Relaxed structures from a DFT study of Y on Al's site in a stack of amorphous Al2O3 between Mo(110) electrodes

They can include metastable forms and reference structures, such as a clean host or a free molecule. Learned potentials proposed many of the starting structures, and made any amorphous part.

A periodic cell (Al65Mo80O99Y), relaxed in r2SCAN:
245
Lattice="10.3305 0 0 -0.961 10.8722 0 0.2817 -0.5914 27.2371" pbc="T T T"
Mo 1.314 0.779 0.022
Mo 8.794 4.237 0.012
Mo 3.244 8.247 0.011
Mo 8.369 9.599 0.001
Mo 5.519 10.609 0.049
Mo 8.994 1.471 0.051
Mo 3.693 2.856 0.065
Mo 6.159 5.008 0.087
Mo 0.871 6.195 0.073
Mo 8.606 6.904 0.062
Mo 7.09 8.697 2.13
Mo 1.82 10.024 2.147
Mo 7.838 0.553 2.192
Mo 5.164 1.232 2.174
Mo 2.544 1.878 2.16
Mo -0.078 2.566 2.188
Mo 7.588 3.224 2.205
Mo 4.95 3.946 2.163
Mo 2.324 4.584 2.168
Mo -0.295 5.231 2.196
Mo 7.365 5.988 2.198
Mo 4.695 6.653 2.195
Mo 2.063 7.28 2.183
Mo -0.579 7.983 2.206
Mo 4.438 9.389 2.153
Mo -0.812 10.714 2.211
Mo 3.994 0.206 4.4
Mo 1.353 0.847 4.418
Mo 9.032 1.539 4.44
Mo 6.4 2.235 4.401
Mo 3.747 2.907 4.396
Mo 1.113 3.554 4.386
Mo 8.801 4.262 4.421
Mo 6.162 4.94 4.412
Mo 3.517 5.615 4.391
Mo 0.87 6.29 4.386
Mo 8.548 6.994 4.384
Mo 5.907 7.677 4.409
Mo 3.264 8.36 4.409
Mo 0.639 9.016 4.412
Mo 8.307 9.705 4.437
Mo 5.682 10.381 4.39
Mo 0.158 -0.14 6.64
Mo 5.233 1.197 6.612
Mo -0.078 2.575 6.638
Mo 4.989 3.942 6.648
Mo 2.323 4.656 6.604
Mo -0.307 5.275 6.582
Mo 7.352 5.956 6.629
Mo 4.74 6.684 6.588
Mo 2.072 7.346 6.622
Mo -0.543 7.995 6.633
Mo 4.458 9.379 6.637
Mo 1.816 10.068 6.649
Mo 7.845 0.542 6.68
Mo 2.555 1.915 6.656
Mo 7.632 3.272 6.657
Mo 7.091 8.722 6.659
Mo 3.831 2.854 8.748
Mo 3.429 5.601 8.693
Mo 8.618 6.968 8.692
Mo 5.871 7.621 8.736
Mo 3.267 8.291 8.721
Mo 3.951 0.231 8.795
Mo 9.227 1.541 8.793
Mo 1.064 3.665 8.803
Mo 6.072 4.988 8.842
Mo 0.612 9.09 8.765
Mo 1.371 0.866 8.937
Mo 6.347 2.185 8.92
Mo 8.888 4.333 8.874
Mo 8.299 9.683 8.975
Mo 5.641 10.449 9.037
Mo 0.765 6.392 9.141
O 7.264 3.762 9.972
O 2.798 4.157 10.022
O 9.898 3.151 10.317
O 2.445 9.656 10.334
O 4.254 7.554 10.617
O 1.175 6.65 10.963
Al 4.172 9.3 11.013
Al 8.086 0.456 11.069
Al 8.113 7.585 11.115
O 1.46 0.729 11.178
Al 5.497 1.133 11.171
O 5.45 4.891 11.223
Al -0.75 10.286 11.179
Y 2.489 2.674 11.556
Al 6.831 3.882 11.716
Al 5.109 6.489 11.678
O 8.093 2.12 11.884
O 3.945 1.013 12.007
Al 1.814 10.464 12.037
O 6.681 7.228 12.077
O 0.45 9.301 12.086
Al 9.507 3.295 12.223
O 8.357 4.718 12.196
Al 0.556 7.586 12.274
O 9.201 -0.234 12.366
O 0.855 3.709 12.624
O 9.193 7.223 12.605
O 3.404 9.374 12.681
O 6.179 0.798 12.885
O 4.585 6.974 13.339
O 6.285 3.325 13.358
O 3.331 3.626 13.383
Al 8.626 5.804 13.537
Al 7.486 1.944 13.631
O 2.767 0.096 13.823
Al 4.631 0.43 13.839
O 1.533 7.447 13.76
Al 6.303 7.428 13.812
Al 3.259 8.062 13.887
O 8.977 2.925 14.001
Al 7.89 10.252 14.05
Al 1.773 3.959 14.123
Al 4.808 3.498 14.274
O 6.776 8.966 14.266
O 7.25 6.148 14.597
O 9.93 5.392 14.655
O 7.861 0.656 14.831
O 9.395 10.416 14.993
O 4.545 1.94 15.099
O 2.283 5.371 15.142
Al 0.912 6.469 15.14
Al 1.77 -0.22 15.194
O 4.296 10.278 15.195
O 0.962 3.01 15.285
O 5.051 4.919 15.296
Al 9.59 3.655 15.548
O 3.658 7.75 15.594
Al 3.773 5.989 15.861
O 1.66 9.325 15.988
Al 6.845 -0.243 16.055
O 7.871 3.875 16.228
Al 6.654 5.246 16.158
O 1.986 1.067 16.351
Al 3.648 1.538 16.609
Al 3.437 9.402 16.617
Al 9.728 -0.092 16.671
O 7.366 9.735 16.715
O 0.523 6.986 16.765
O 9.769 1.668 17.018
Al 1.201 2.597 17.093
O 0.232 4.188 17.198
O 6.432 6.678 17.247
O 6.731 1.136 17.253
Al 0.821 8.611 17.432
O 4.224 0.194 17.526
Al 7.011 2.862 17.534
O 5.104 9.426 17.488
O 5.887 4.192 17.647
O 3.845 5.943 17.569
O -0.391 9.886 17.574
O 3.077 2.825 17.707
Al 6.597 8.406 17.662
Al 0.343 5.694 18.039
O 2.572 8.593 18.198
Al 5.667 0.243 18.631
Al 5.317 5.543 18.667
Al 9.443 1.864 18.766
Al 3.211 7.016 18.752
O 8.163 3.088 18.91
O 9.301 5.913 19.024
O 9.294 0.178 19.186
O 0.71 2.447 19.179
Al 3.979 2.943 19.238
O 1.657 6.222 19.17
O 0.353 8.424 19.226
O 5.492 2.02 19.292
O 7.267 8.429 19.296
Al -0.578 9.949 19.414
Al 8.272 4.724 19.641
O 4.789 7.137 19.601
Al 2.104 9.687 19.744
O 1.819 0.064 19.839
O 3.994 4.611 19.797
O 3.723 10.19 19.948
O 6.641 5.393 19.99
O 6.901 0.163 20.058
Al 7.373 9.972 20.36
Al 1.556 1.675 20.501
Al 0.899 7.244 20.497
Al 6.353 7.434 20.58
O 3.231 2.15 20.694
Al 6.524 1.804 20.852
O 9.051 9.76 21.125
O 1.737 8.757 21.193
O 9.022 4.523 21.3
O 8.146 1.936 21.445
Al 3.341 5.167 21.355
O 6.246 9.018 21.435
Al 4.768 10.041 21.363
O 5.716 3.292 21.579
O 2.162 6.412 21.63
O -0.36 7.361 21.726
Al 6.23 4.958 21.939
O 0.594 2.059 21.986
O 7.283 6.549 21.977
O 5.436 0.842 22.129
Al 9.335 2.938 22.088
O 4.736 5.912 22.115
Al 4.22 2.484 22.198
Al 8.955 6.067 22.168
O 3.003 3.866 22.517
Al 2.59 7.92 22.535
Al -0.369 9.058 22.547
O 3.968 8.987 22.551
O 1.432 -0.259 23.423
O 8.461 8.902 23.642
Al 0.729 1.342 23.662
O 1.208 8.308 23.745
O 9.269 3.509 23.763
O 6.176 4.702 23.779
Al 4.832 6.004 23.942
O 8.923 6.122 23.92
Al 5.526 0.73 24.015
O 4.402 2.203 23.962
O 5.819 10.26 23.977
O 9.34 0.982 24.068
O 3.382 7.177 24.131
O 5.917 7.418 24.069
Al 2.414 3.984 24.206
Al 7.664 7.358 24.161
Al 4.702 8.801 24.22
Al 7.551 10.305 24.238
O 1.198 5.323 24.39
O 6.738 1.977 24.714
O 1.532 2.536 24.689
O 3.362 10.292 24.716
Al 1.537 9.9 24.755
Al 5.474 3.42 24.854
O 3.925 4.69 24.905
Al 9.793 4.872 24.89
Al 8.485 2.388 24.957
Al 1.745 6.989 24.967
O 7.822 7.495 25.965
O 4.997 8.522 26.046
O 7.565 10.202 26.004
Mo 4.204 -0.309 27.074
Mo 1.337 2.861 27.051
Mo 3.805 5.037 27.114
Mo 6.614 1.751 27.154
Mo 6.152 7.089 27.204
Mo 0.914 8.431 27.214

A periodic cell (Al65Mo80O99Y), relaxed in r2SCAN:
245
Lattice="10.3305 0 0 -0.961 10.8722 0 0.2817 -0.5914 27.2371" pbc="T T T"
Mo 1.293 0.765 0.022
Mo 8.77 4.225 0.014
Mo 0.852 6.183 0.043
Mo 3.223 8.233 0
Mo 5.499 10.589 0.048
Mo 8.975 1.455 0.053
Mo 3.677 2.844 0.063
Mo 6.141 4.993 0.085
Mo 8.589 6.892 0.053
Mo 7.071 8.682 2.125
Mo 4.415 9.373 2.15
Mo 1.802 10.007 2.143
Mo 7.818 0.533 2.188
Mo 5.144 1.214 2.173
Mo 2.525 1.86 2.156
Mo -0.098 2.548 2.187
Mo 7.568 3.206 2.2
Mo 4.927 3.927 2.159
Mo 2.301 4.57 2.16
Mo -0.313 5.215 2.184
Mo 7.341 5.974 2.197
Mo 4.671 6.639 2.192
Mo 2.037 7.269 2.167
Mo -0.596 7.96 2.192
Mo -0.823 10.691 2.199
Mo 3.971 0.187 4.402
Mo 1.335 0.824 4.416
Mo 9.014 1.517 4.433
Mo 6.378 2.218 4.396
Mo 3.727 2.888 4.393
Mo 1.096 3.535 4.378
Mo 8.782 4.245 4.412
Mo 6.147 4.922 4.398
Mo 3.496 5.601 4.383
Mo 0.851 6.272 4.373
Mo 8.531 6.978 4.375
Mo 5.886 7.663 4.406
Mo 3.243 8.345 4.404
Mo 0.62 9 4.406
Mo 8.287 9.685 4.433
Mo 5.66 10.365 4.393
Mo 5.204 1.167 6.626
Mo -0.095 2.558 6.625
Mo 7.614 3.251 6.645
Mo 4.97 3.917 6.648
Mo 2.301 4.642 6.595
Mo -0.326 5.253 6.571
Mo 7.334 5.933 6.621
Mo 4.729 6.663 6.571
Mo 2.045 7.325 6.615
Mo -0.565 7.972 6.622
Mo 4.432 9.368 6.646
Mo -0.827 10.711 6.641
Mo 7.82 0.522 6.674
Mo 2.537 1.895 6.66
Mo 7.074 8.705 6.654
Mo 1.794 10.048 6.667
Mo 3.812 2.869 8.718
Mo 3.409 5.588 8.687
Mo 8.605 6.947 8.679
Mo 5.862 7.595 8.727
Mo 3.264 8.248 8.691
Mo 9.204 1.541 8.78
Mo 1.032 3.652 8.802
Mo 6.057 4.972 8.831
Mo 0.612 9.074 8.778
Mo 3.946 0.252 8.883
Mo 1.337 0.849 8.924
Mo 6.342 2.184 8.91
Mo 8.862 4.304 8.873
Mo 8.304 9.655 8.974
Mo 0.744 6.372 9.121
Mo 5.624 10.434 9.057
O 7.241 3.759 9.984
O 2.775 4.143 10.024
O 2.341 9.482 10.237
O 9.864 3.118 10.341
O 4.262 7.528 10.59
O 1.158 6.675 10.94
Al 8.133 0.471 11.014
Al 4.103 9.264 10.988
Al 8.104 7.607 11.097
O 1.379 0.72 11.176
Al 5.551 1.097 11.167
O 5.425 4.875 11.246
Al -0.772 10.253 11.195
O 3.847 0.869 11.398
Y 2.456 2.645 11.532
Al 6.816 3.889 11.733
Al 5.121 6.486 11.666
O 8.006 2.104 11.917
Al 1.813 10.442 11.989
O 6.688 7.228 12.075
Al 9.492 3.278 12.234
O 8.357 4.705 12.2
O 0.434 9.324 12.177
Al 0.543 7.59 12.266
O 9.184 -0.213 12.365
O 0.849 3.692 12.642
O 9.183 7.222 12.593
O 3.293 9.32 12.629
O 5.915 0.978 12.951
O 4.588 6.986 13.315
O 6.304 3.423 13.431
O 3.338 3.547 13.404
Al 8.607 5.811 13.528
O 2.857 0.313 13.735
Al 7.436 1.996 13.663
O 1.517 7.389 13.743
Al 6.298 7.443 13.807
Al 3.227 8.018 13.85
O 8.97 2.906 14.011
Al 7.893 10.277 14.047
Al 4.637 0.55 14.077
Al 1.781 3.935 14.133
Al 4.81 3.565 14.321
O 6.801 8.971 14.277
O 7.239 6.16 14.598
O 9.9 5.381 14.658
O 7.8 0.654 14.788
O 9.423 10.484 14.971
Al 1.811 -0.127 15.109
Al 0.893 6.44 15.127
O 4.581 2.023 15.229
O 2.281 5.355 15.181
O 4.325 10.296 15.241
O 0.944 3.021 15.301
O 5.017 4.985 15.343
Al 9.565 3.656 15.552
O 3.643 7.771 15.565
O 1.662 9.385 15.894
Al 3.739 6.031 15.955
Al 6.884 -0.231 16.094
O 7.846 3.885 16.239
Al 6.649 5.28 16.174
O 2.016 1.105 16.331
Al 3.454 9.396 16.603
Al 9.796 -0.076 16.674
Al 3.648 1.584 16.697
O 0.499 7.009 16.736
O 7.423 9.765 16.724
O 9.776 1.675 17.015
Al 1.19 2.613 17.106
O 0.19 4.186 17.21
O 6.757 1.159 17.268
O 6.502 6.712 17.271
Al 0.84 8.638 17.378
O 4.231 0.206 17.544
O 5.144 9.448 17.486
Al 6.984 2.897 17.578
O -0.318 9.945 17.604
O 5.871 4.243 17.664
O 3.871 6.096 17.659
Al 6.64 8.434 17.682
O 3.058 2.867 17.752
Al 0.354 5.702 18.01
O 2.581 8.619 18.094
Al 5.693 0.288 18.634
Al 5.324 5.596 18.705
Al 9.454 1.867 18.765
O 8.199 3.116 18.908
Al 3.206 7.122 18.943
O 9.389 5.936 19.118
O 1.682 6.149 19.102
O 9.337 0.188 19.207
O 0.755 2.373 19.165
O 0.363 8.407 19.218
O 5.515 2.085 19.268
Al 3.983 2.986 19.271
O 7.316 8.489 19.319
Al -0.558 9.919 19.455
Al 2.183 9.639 19.635
Al 8.31 4.736 19.67
O 4.881 7.18 19.652
O 3.979 4.644 19.835
O 3.744 10.269 19.934
O 1.872 -0.052 20.011
O 6.663 5.346 20.013
O 6.92 0.225 20.05
Al 0.858 7.086 20.402
Al 7.383 10.046 20.382
Al 1.575 1.624 20.527
Al 6.395 7.525 20.603
O 3.24 2.145 20.695
O 2.328 8.204 20.655
Al 6.519 1.841 20.865
O 9.038 9.796 21.168
O 9.063 4.558 21.324
O 8.141 1.992 21.446
Al 3.247 5.065 21.403
Al 4.741 10.062 21.376
O 6.251 9.094 21.454
O 5.676 3.297 21.595
O 1.944 6.164 21.735
O -0.354 7.441 21.663
Al 6.174 4.985 21.905
O 0.588 2.046 21.989
O 7.271 6.587 21.968
O 5.427 0.852 22.144
Al 9.348 2.966 22.1
O 4.632 5.898 22.127
Al 8.972 6.127 22.143
Al 4.215 2.445 22.234
Al 2.661 7.746 22.401
O 3.911 8.99 22.53
O 2.975 3.774 22.575
Al -0.448 9.065 22.604
O 1.39 -0.272 23.442
O 1.234 8.32 23.518
Al 0.701 1.334 23.674
O 8.408 8.887 23.659
O 9.271 3.505 23.779
O 6.157 4.722 23.755
O 8.929 6.147 23.893
O 4.402 2.185 24.003
Al 4.797 5.993 23.951
O 5.87 7.418 24.039
O 5.784 10.249 23.981
Al 5.516 0.725 24.05
O 9.312 0.969 24.064
O 3.346 7.157 24.098
Al 7.614 7.331 24.155
Al 4.646 8.799 24.208
Al 7.51 10.301 24.25
Al 2.391 3.962 24.259
O 1.18 5.314 24.46
O 6.74 1.977 24.707
O 1.503 2.51 24.719
Al 1.535 9.839 24.717
O 3.34 10.276 24.71
Al 5.484 3.425 24.852
O 3.915 4.678 24.914
Al 9.756 4.882 24.897
Al 1.684 7.036 24.891
Al 8.48 2.381 24.966
O 7.784 7.466 25.951
O 4.969 8.504 26.033
O 7.542 10.188 26.007
Mo 4.19 -0.327 27.082
Mo 1.315 2.841 27.057
Mo 3.789 5.027 27.114
Mo 0.902 8.425 27.146
Mo 6.598 1.738 27.155
Mo 6.127 7.075 27.202
Mo 8.634 8.98 27.225

A periodic cell (Al65Mo80O99Y), relaxed in r2SCAN:
245
Lattice="10.3305 0 0 -0.961 10.8722 0 0.2817 -0.5914 27.2371" pbc="T T T"
Mo 1.276 0.753 0.015
Mo 8.76 4.215 0.026
Mo 0.84 6.176 0.042
Mo 8.564 6.878 0.047
Mo 5.481 10.579 0.037
Mo 8.959 1.437 0.053
Mo 3.657 2.833 0.059
Mo 6.121 4.982 0.082
Mo 2.505 1.845 2.15
Mo 7.048 8.671 2.115
Mo 4.397 9.358 2.143
Mo 1.785 9.998 2.137
Mo 7.798 0.522 2.186
Mo 5.125 1.203 2.171
Mo -0.112 2.532 2.188
Mo 7.545 3.196 2.196
Mo 4.908 3.914 2.159
Mo 2.282 4.56 2.163
Mo -0.333 5.2 2.178
Mo 7.321 5.967 2.193
Mo 4.651 6.626 2.187
Mo 2.017 7.259 2.162
Mo -0.614 7.952 2.188
Mo -0.84 10.675 2.192
Mo 3.948 0.169 4.389
Mo 1.321 0.814 4.423
Mo 8.994 1.506 4.431
Mo 6.36 2.199 4.399
Mo 3.706 2.87 4.396
Mo 1.074 3.523 4.375
Mo 8.76 4.23 4.411
Mo 6.117 4.907 4.406
Mo 3.472 5.585 4.384
Mo 0.829 6.268 4.383
Mo 8.504 6.964 4.364
Mo 5.86 7.651 4.401
Mo 3.221 8.332 4.397
Mo 0.6 8.984 4.41
Mo 8.268 9.677 4.424
Mo 5.636 10.354 4.389
Mo 5.191 1.158 6.617
Mo -0.12 2.542 6.647
Mo 4.946 3.904 6.646
Mo 2.29 4.603 6.587
Mo -0.353 5.229 6.553
Mo 7.307 5.923 6.61
Mo 4.695 6.664 6.575
Mo 2.024 7.298 6.63
Mo -0.593 7.976 6.626
Mo 7.061 8.692 6.632
Mo 4.417 9.345 6.634
Mo -0.845 10.707 6.644
Mo 7.817 0.515 6.679
Mo 2.519 1.869 6.654
Mo 7.591 3.23 6.66
Mo 1.786 10.003 6.662
Mo 8.549 6.897 8.64
Mo 3.422 5.549 8.661
Mo 5.829 7.614 8.724
Mo 3.92 0.144 8.796
Mo 9.203 1.496 8.849
Mo 3.799 2.78 8.79
Mo 1.003 3.677 8.799
Mo 6.026 4.962 8.848
Mo 3.257 8.205 8.804
Mo 0.539 9.027 8.791
Mo 1.397 0.787 8.908
Mo 6.328 2.151 8.927
Mo 8.823 4.28 8.871
Mo 0.709 6.329 8.9
Mo 8.286 9.663 8.988
Mo 5.693 10.443 8.952
O 7.207 3.749 10
O 2.767 4.179 10.002
O 9.883 3.156 10.327
O 1.246 7.632 10.402
O 4.3 7.704 10.728
O 2.998 10.468 10.886
Al 5.082 1.234 11.086
Al 8.203 7.758 11.063
O 5.456 4.95 11.214
Al 4.484 9.436 11.169
Al -0.807 10.555 11.175
Al 7.71 0.579 11.261
O 1.396 1.064 11.305
Al 5.231 6.571 11.674
Y 2.463 3.044 11.772
Al 6.858 3.978 11.763
O 8.04 2.302 11.92
Al 2.676 0.039 12.124
O 6.817 7.302 12.061
Al 0.726 7.913 12.083
O 0.448 9.632 12.128
Al 9.495 3.384 12.229
O 8.385 4.822 12.22
O 9.095 -0.078 12.33
O 3.894 1.491 12.411
O 9.401 7.333 12.406
O 6.261 0.821 12.645
O 0.762 3.959 12.669
O 4.03 9.468 12.905
O 6.206 3.407 13.375
O 4.782 6.907 13.379
O 1.823 7.557 13.441
Al 8.879 5.949 13.475
O 3.169 4.034 13.601
Al 7.455 2.097 13.65
Al 4.798 0.374 13.821
Al 6.478 7.421 13.821
Al 3.505 8.076 13.801
O 2.979 -0.114 13.9
Al 7.884 10.346 14.008
O 8.984 2.996 14.07
Al 4.712 3.645 14.316
Al 1.506 4.473 14.274
O 6.913 8.974 14.283
O 0.002 5.748 14.419
O 7.475 6.167 14.592
O 7.815 0.737 14.772
O 9.393 10.533 14.938
O 4.605 2.017 15.067
Al 0.824 10.519 15.12
Al 1.038 7.044 15.157
O 0.999 3.171 15.341
O 4.426 10.417 15.32
O 5.104 5.045 15.376
O 2.268 5.746 15.398
O 3.782 7.923 15.563
O 1.209 8.879 15.707
Al 9.531 3.298 15.762
Al 3.851 6.157 15.981
Al 6.958 -0.121 16.107
O 2.04 1.003 16.239
Al 6.748 5.289 16.176
O 7.855 3.827 16.332
Al 3.706 1.511 16.506
Al 9.838 -0.07 16.648
Al 3.676 9.401 16.672
O 7.449 9.818 16.733
O 0.259 6.943 16.83
O 9.754 1.705 16.913
Al 1.347 2.625 17.078
O 6.799 1.187 17.311
O 0.145 4.056 17.349
O 6.643 6.753 17.254
Al 0.71 8.531 17.45
O 4.255 0.199 17.505
O 3.148 2.816 17.624
O 5.222 9.467 17.601
O -0.282 9.993 17.627
Al 6.919 2.91 17.716
O 5.882 4.303 17.708
O 3.997 6.25 17.683
Al 6.731 8.46 17.699
Al 0.403 5.629 17.988
O 2.537 8.665 18.009
Al 5.713 0.294 18.631
Al 9.526 1.93 18.701
Al 5.36 5.646 18.746
O 8.241 3.128 18.976
O 1.752 6.161 19.018
Al 3.233 7.193 18.978
O 0.867 2.299 19.082
O 9.365 0.266 19.211
O 5.574 2.136 19.225
Al 4.015 3.003 19.186
O 9.611 5.886 19.33
O 0.336 8.421 19.256
O 7.389 8.539 19.346
Al -0.557 9.957 19.483
Al 2.174 9.629 19.605
Al 8.374 4.748 19.729
O 4.94 7.217 19.707
O 3.997 4.649 19.796
O 3.733 10.282 19.911
O 6.914 0.25 20.041
O 6.728 5.372 20.024
O 1.893 -0.069 20.06
Al 0.783 6.983 20.324
Al 7.4 10.124 20.401
Al 1.618 1.62 20.519
O 3.282 2.164 20.631
Al 6.447 7.588 20.631
O 2.378 8.14 20.555
Al 6.54 1.847 20.877
O 9.04 9.836 21.183
O 9 4.528 21.412
Al 3.247 5.05 21.365
Al 4.729 10.069 21.359
O 8.135 1.919 21.531
O 6.271 9.155 21.466
O 5.702 3.307 21.581
O 1.921 6.132 21.683
O -0.35 7.441 21.662
Al 6.194 4.999 21.903
O 0.598 2.048 21.969
O 7.284 6.622 21.998
O 5.412 0.857 22.125
Al 9.333 2.93 22.142
O 4.626 5.874 22.112
Al 4.231 2.451 22.203
Al 8.985 6.131 22.174
Al 2.645 7.723 22.342
O 2.973 3.757 22.54
O 3.894 8.978 22.492
Al -0.448 9.059 22.596
O 1.392 -0.279 23.437
O 1.235 8.314 23.484
Al 0.706 1.324 23.665
O 8.404 8.879 23.653
O 9.282 3.481 23.817
O 6.16 4.728 23.751
Al 4.783 5.987 23.933
O 8.928 6.142 23.917
Al 5.507 0.724 24.041
O 4.405 2.192 23.979
O 5.849 7.418 24.028
O 5.768 10.245 23.971
O 9.318 0.954 24.064
O 3.33 7.144 24.058
Al 7.596 7.324 24.138
Al 2.39 3.951 24.228
Al 4.623 8.794 24.184
Al 7.498 10.291 24.235
O 1.177 5.302 24.431
O 6.734 1.97 24.707
O 1.511 2.5 24.706
Al 1.533 9.823 24.7
O 3.329 10.269 24.685
Al 5.482 3.426 24.842
O 3.906 4.671 24.897
Al 9.763 4.874 24.908
Al 1.679 7.025 24.862
Al 8.478 2.353 24.983
O 7.763 7.457 25.943
O 4.944 8.496 26.019
O 7.523 10.177 25.996
Mo 4.171 -0.338 27.078
Mo 1.303 2.833 27.05
Mo 3.773 5.015 27.106
Mo 0.888 8.41 27.131
Mo 6.581 1.727 27.152
Mo 6.11 7.066 27.191
Mo 3.491 7.635 27.23
Mo 8.614 8.971 27.216
